Relaxed structures: Cmcm InVO4(001) on Fm-3m CsF(110)

4 cells of InVO4(001) on 4 of CsF(110), with [110] along [1-1-1]; the film is strained by +3.5% and −0.4% in the plane and −1.5% along its normal. The learned potential PET-MAD placed the film on the substrate, for up to three pairs of terminations. DFT then relaxed up to 6 Å on each side of the interface, with the rest of the substrate held and the rest of the film rigid, and the same atoms of each slab alone.

The interface (36 Cs, 36 F, 24 In, 96 O and 24 V atoms), relaxed in r2SCAN+rVV10:
216
Lattice="8.4155 5.9507 0 -8.4155 5.9507 0 0 0 51.84" pbc="T T F"
Cs -0.001 0.001 6.754
Cs -4.209 5.952 6.754
Cs -0.002 5.952 6.754
Cs 4.206 5.952 6.754
F -4.196 2.971 6.953
F 0.012 2.971 6.953
F -4.196 8.922 6.953
F 0.012 8.922 6.953
F -6.319 5.956 8.72
F -2.111 5.956 8.72
F 2.097 5.956 8.72
F 6.305 5.956 8.72
Cs -2.091 2.983 8.87
Cs 2.116 2.983 8.87
Cs -2.091 8.933 8.87
Cs 2.116 8.933 8.87
F -4.205 2.975 11.02
F 0.003 2.975 11.02
Cs -4.221 5.95 10.962
Cs -0.013 5.95 10.962
Cs 4.195 5.95 10.962
Cs 8.403 5.95 10.962
F -4.205 8.925 11.02
F 0.003 8.925 11.02
Cs -2.104 2.975 13.098
Cs 2.104 2.975 13.098
F -6.312 5.951 13.098
F -2.104 5.951 13.098
F 2.104 5.951 13.098
F 6.312 5.951 13.098
Cs -2.104 8.926 13.098
Cs 2.104 8.926 13.098
Cs 0 0 15.202
F -4.208 2.975 15.202
F 0 2.975 15.202
F 4.208 2.975 15.202
Cs -4.208 5.951 15.202
Cs 0 5.951 15.202
Cs 4.208 5.951 15.202
F 0 8.926 15.202
Cs -2.104 2.975 17.305
Cs 2.104 2.975 17.305
F -6.312 5.951 17.305
F -2.104 5.951 17.305
F 2.104 5.951 17.305
F 6.312 5.951 17.305
Cs -2.104 8.926 17.305
Cs 2.104 8.926 17.305
Cs -0.064 11.781 19.314
F -4.281 3.062 19.383
Cs -4.252 5.986 19.442
F 0.154 2.914 19.468
F 4.215 2.998 19.468
Cs 0.11 5.943 19.478
F 0.025 8.841 19.499
Cs 4.161 6.01 19.561
Cs -2.139 3.052 21.186
F -6.484 6.1 21.235
F 6.323 5.737 21.465
Cs -2.113 8.662 21.541
Cs 2.295 2.961 21.612
F 2.076 5.926 21.689
F -1.577 5.744 21.85
Cs 2.184 9.192 21.878
F 4.503 8.316 23.097
Cs -0.115 0.61 23.283
F -0.507 9.572 23.743
F -4.112 8.39 23.773
Cs 4.247 5.606 23.852
Cs 0.366 6.084 23.958
F -5.937 6.206 24.245
Cs -2.538 3.65 25.145
In -4.485 7.07 25.31
O 1.923 3.887 25.366
O 2.081 9.422 25.386
O -2.432 6.693 25.494
O 6.272 6.732 25.492
In 0.097 9.696 25.643
V 2.692 3.879 26.832
O -4.763 5.397 26.847
O 3.666 5.287 26.938
V 2.847 9.758 26.927
O -0.528 2.244 27.043
O -0.602 5.388 27.021
V 7.017 6.732 26.961
V -1.551 6.773 26.974
O -4.772 8.261 26.96
O -0.566 8.283 26.973
O -0.408 11.135 26.978
O 3.906 8.489 27.19
O 1.682 9.746 28.112
O 1.682 3.867 28.171
O 5.962 6.677 28.257
O -2.542 6.794 28.289
In -0.354 3.783 28.501
In 3.877 6.732 28.48
In -4.651 6.797 28.57
In -0.399 9.745 28.667
O -2.46 3.815 28.83
O -6.743 6.762 28.828
O 1.759 6.801 28.83
O -2.505 9.724 28.833
V 0.736 0.834 30.203
O -0.172 2.352 30.204
V -3.442 3.786 30.174
V 4.948 3.795 30.194
O -0.158 5.246 30.168
O -4.395 5.315 30.169
O 4.036 5.316 30.193
V 0.78 6.755 30.172
O -4.423 8.231 30.195
O 4.055 8.213 30.173
O -0.169 8.287 30.201
O -0.206 11.21 30.214
O -2.488 3.778 31.534
O -6.696 6.754 31.534
O 1.72 6.754 31.534
O -2.488 9.729 31.534
In -0.366 3.802 31.808
In -4.574 6.777 31.808
In 3.841 6.777 31.808
In -0.366 9.753 31.808
O 1.755 3.822 32.081
O -2.452 6.798 32.081
O 5.963 6.798 32.081
O 1.755 9.773 32.081
O -0.542 2.342 33.439
V 2.718 3.798 33.439
O -0.571 5.236 33.438
O -4.75 5.317 33.439
O 3.666 5.317 33.439
V -1.489 6.774 33.439
V 6.926 6.774 33.439
O -4.779 8.212 33.438
O 3.637 8.212 33.438
O -0.542 8.292 33.439
V 2.718 9.749 33.439
O -0.571 11.187 33.438
O 1.755 3.821 34.796
O -2.453 6.796 34.796
O 5.963 6.796 34.796
O 1.755 9.772 34.796
In -0.366 3.802 35.069
In -4.574 6.777 35.069
In 3.842 6.777 35.069
In -0.366 9.753 35.069
O -2.488 3.782 35.343
O -6.696 6.757 35.343
O 1.719 6.757 35.343
O -2.488 9.732 35.343
V 0.757 0.831 36.7
O -0.16 2.368 36.7
V -3.451 3.806 36.7
V 4.964 3.806 36.7
O -4.368 5.343 36.7
O -0.19 5.262 36.7
O 4.047 5.343 36.7
V 0.757 6.781 36.7
O -4.398 8.237 36.7
O 4.017 8.237 36.7
O -0.16 8.319 36.7
O -0.19 11.213 36.7
O -2.488 3.778 38.057
O -6.696 6.754 38.057
O 1.72 6.754 38.057
O -2.488 9.729 38.057
In -0.366 3.802 38.331
In -4.574 6.777 38.331
In 3.841 6.777 38.331
In -0.366 9.753 38.331
O 1.755 3.822 38.604
O -2.452 6.798 38.604
O 5.963 6.798 38.604
O 1.755 9.773 38.604
O -0.533 2.369 39.941
V 2.744 3.804 39.934
O 3.674 5.345 39.941
V 6.952 6.779 39.934
O -4.767 8.248 39.918
O -0.56 11.223 39.918
O -0.576 5.237 39.991
O -4.795 5.328 39.979
V -1.522 6.798 39.977
O 3.632 8.212 39.991
O -0.587 8.303 39.979
V 2.686 9.774 39.977
O 1.808 3.847 41.311
O -2.52 6.737 41.294
O 6.016 6.822 41.311
O 1.688 9.712 41.294
In -0.274 3.778 41.516
In 3.933 6.753 41.516
In -4.63 6.856 41.694
In -0.422 9.832 41.694
O -6.671 6.767 41.841
O -2.464 9.742 41.841
O -2.311 3.748 42.374
O 1.896 6.723 42.374
O -4.562 5.1 43.032
O -0.354 8.075 43.032
O -4.42 8.308 43.142
O -0.212 11.283 43.142
O -0.061 2.425 43.237
O 4.147 5.4 43.237
V 0.816 0.739 43.27
V 5.024 3.714 43.27
O -0.234 5.215 43.316
O 3.973 8.19 43.316
V -3.634 3.817 43.417
V 0.573 6.792 43.417
In -1.048 3.655 44.4
In 3.16 6.63 44.4
O -6.744 6.611 44.615
O -2.537 9.586 44.615
O -2.891 3.955 45.05
O 1.316 6.93 45.05

The strained slab of Cmcm InVO4(001) alone (24 In, 96 O and 24 V atoms), relaxed in r2SCAN+rVV10:
144
Lattice="8.4155 5.9507 0 -8.4155 5.9507 0 0 0 33.6" pbc="T T F"
O 2.746 2.945 6.92
O 2.124 9.69 6.851
O -2.497 6.837 7.117
O 5.99 6.93 7.205
In -4.441 7.331 7.317
In 0.225 9.723 7.471
V 2.898 3.745 8.543
V -5.538 3.958 8.453
O -4.831 5.612 8.514
O 3.605 5.258 8.61
O -0.587 5.362 8.638
V -1.526 6.728 8.58
V 6.826 6.805 8.561
O -0.728 11.08 8.576
O -0.544 2.191 8.749
O -0.557 8.261 8.66
O 3.817 8.628 8.868
O -4.42 8.445 9.148
O 1.546 9.879 9.482
O 1.624 3.773 9.587
O -2.471 6.698 9.933
O 5.854 6.733 9.965
In -0.409 3.748 10.116
In 3.836 6.772 10.151
In -4.554 6.764 10.421
In -0.474 9.779 10.355
O 1.762 6.813 10.538
O -2.488 3.82 10.566
O -6.676 6.766 10.566
O -2.535 9.741 10.59
O -0.128 5.231 11.842
V 0.754 0.844 11.905
O -0.141 2.372 11.898
V -3.454 3.762 11.908
V 4.918 3.813 11.942
O -4.414 5.291 11.932
O 3.994 5.319 11.918
V 0.78 6.756 11.883
O 4.02 8.215 11.899
O -0.153 8.306 11.892
O -0.182 11.204 11.912
O -4.426 8.233 11.994
O -2.497 3.778 13.261
O -6.705 6.753 13.261
O 1.711 6.753 13.261
O -2.497 9.728 13.261
In -0.376 3.801 13.535
In -4.583 6.777 13.535
In 3.832 6.777 13.535
In -0.376 9.752 13.535
O 1.746 3.821 13.808
O -2.462 6.797 13.808
O 5.954 6.797 13.808
O 1.746 9.772 13.808
O -0.551 2.341 15.166
V 2.709 3.797 15.166
O -0.581 5.236 15.165
O -4.759 5.316 15.166
O 3.656 5.316 15.166
V -1.499 6.773 15.166
V 6.917 6.773 15.166
O -4.788 8.211 15.165
O 3.627 8.211 15.165
O -0.551 8.291 15.166
V 2.709 9.748 15.166
O -0.581 11.186 15.165
O 1.746 3.82 16.523
O -2.462 6.796 16.523
O 5.954 6.796 16.523
O 1.746 9.771 16.523
In -0.375 3.801 16.796
In -4.583 6.777 16.796
In 3.832 6.777 16.796
In -0.375 9.752 16.796
O -2.498 3.781 17.07
O -6.706 6.756 17.07
O 1.71 6.756 17.07
O -2.498 9.731 17.07
V 0.747 0.83 18.427
O -0.17 2.367 18.427
V -3.461 3.805 18.427
V 4.955 3.805 18.427
O -4.378 5.342 18.427
O -0.2 5.261 18.427
O 4.038 5.342 18.427
V 0.747 6.78 18.427
O -4.408 8.237 18.427
O 4.008 8.237 18.427
O -0.17 8.318 18.427
O -0.2 11.212 18.427
O -2.497 3.778 19.784
O -6.705 6.753 19.784
O 1.711 6.753 19.784
O -2.497 9.728 19.784
In -0.376 3.801 20.058
In -4.583 6.777 20.058
In 3.832 6.777 20.058
In -0.376 9.752 20.058
O 1.746 3.821 20.331
O -2.462 6.797 20.331
O 5.954 6.797 20.331
O 1.746 9.772 20.331
O -4.777 8.247 21.645
O -0.569 11.222 21.645
O -0.543 2.369 21.668
V 2.735 3.803 21.661
O -0.585 5.236 21.718
O -4.804 5.327 21.706
O 3.665 5.344 21.668
V -1.531 6.798 21.704
V 6.943 6.778 21.661
O 3.623 8.211 21.718
O -0.596 8.302 21.706
V 2.676 9.773 21.704
O 1.799 3.846 23.038
O -2.529 6.736 23.021
O 6.007 6.821 23.038
O 1.679 9.712 23.021
In -0.284 3.777 23.243
In 3.924 6.752 23.243
In -4.64 6.855 23.421
In -0.432 9.831 23.421
O -6.681 6.766 23.568
O -2.473 9.742 23.568
O -2.321 3.747 24.101
O 1.887 6.723 24.101
O -4.571 5.099 24.759
O -0.363 8.074 24.759
O -4.429 8.307 24.869
O -0.221 11.282 24.869
V 0.806 0.738 24.997
O -0.07 2.424 24.964
V 5.014 3.713 24.997
O -0.244 5.214 25.043
O 4.138 5.399 24.964
O 3.964 8.189 25.043
V -3.644 3.816 25.144
V 0.564 6.791 25.144
In -1.057 3.654 26.127
In 3.151 6.629 26.127
O -6.754 6.61 26.342
O -2.546 9.586 26.342
O -2.901 3.954 26.777
O 1.307 6.93 26.777
